Relaxed point defects in PdSi (Pnma)

Each is one defect in a periodic cell, named by the atoms that it adds and removes. Nearby atoms may have rearranged, and its site needn't be the most stable one. Unless it was free, the lattice is the bulk crystal's, which may come from another functional.

Mn in place of one Pd atom (MnPd31Si32, net moment 1.7 μB), relaxed in r2SCAN:
64
Lattice="-5.582 6.9017 -6.1317 5.582 6.9017 -6.1317 0 13.8034 -24.5268" pbc="T T T"
Si 0.985 25.016 -33.276
Pd -2.807 23.286 -32.537
Pd 2.775 23.253 -32.542
Pd -0.016 23.295 -31.826
Si -1.801 21.568 -31.098
Si 3.866 21.568 -31.052
Pd 0.021 21.568 -29.486
Si -0.988 19.848 -28.03
Si 0.99 18.136 -27.157
Pd 2.799 19.843 -26.426
Pd -2.823 19.865 -26.417
Pd -0.02 16.424 -25.712
Pd -0.014 19.839 -25.694
Si -1.824 18.118 -24.981
Si 3.763 18.109 -24.967
Si -3.771 16.397 -24.083
Si 1.754 16.352 -24.053
Mn 0.054 14.666 -23.371
Pd 0.008 18.095 -23.351
Pd -2.771 14.666 -22.648
Pd 2.823 14.666 -22.632
Si -0.946 13.015 -21.938
Si -0.946 16.318 -21.938
Si 0.909 14.666 -21.129
Si -4.587 14.666 -21.012
Pd -2.783 16.391 -20.294
Pd 2.759 16.369 -20.285
Pd -0.014 12.946 -19.566
Pd -0.014 16.386 -19.566
Si -1.799 14.666 -18.842
Si 3.776 14.666 -18.834
Si -3.773 12.934 -17.953
Si 1.803 12.942 -17.948
Pd 0.014 11.209 -17.226
Pd 0.017 14.666 -17.216
Pd -2.777 11.215 -16.499
Pd 2.806 11.225 -16.501
Si -0.988 9.484 -15.767
Si -0.982 12.935 -15.77
Si 4.599 12.928 -15.77
Si -4.597 11.218 -14.88
Si 0.99 11.196 -14.894
Pd 2.775 12.948 -14.142
Pd -2.807 12.981 -14.147
Pd -0.014 9.493 -13.431
Pd -0.02 12.909 -13.449
Si -1.824 11.215 -12.717
Si 3.763 11.223 -12.703
Si -3.779 9.488 -11.816
Si 1.809 9.496 -11.821
Pd 0.016 7.764 -11.089
Pd 0.008 11.237 -11.088
Pd -2.778 7.764 -10.363
Pd 2.805 7.764 -10.375
Si -0.983 9.502 -9.638
Si 0.973 7.764 -8.756
Si -4.609 7.764 -8.732
Pd -0.016 6.037 -7.299
Si 1.811 6.034 -5.688
Si -3.828 6.079 -5.657
Pd 0.014 4.32 -4.962
Pd -2.777 4.314 -4.236
Pd 2.806 4.304 -4.238
Si -0.982 2.594 -3.506
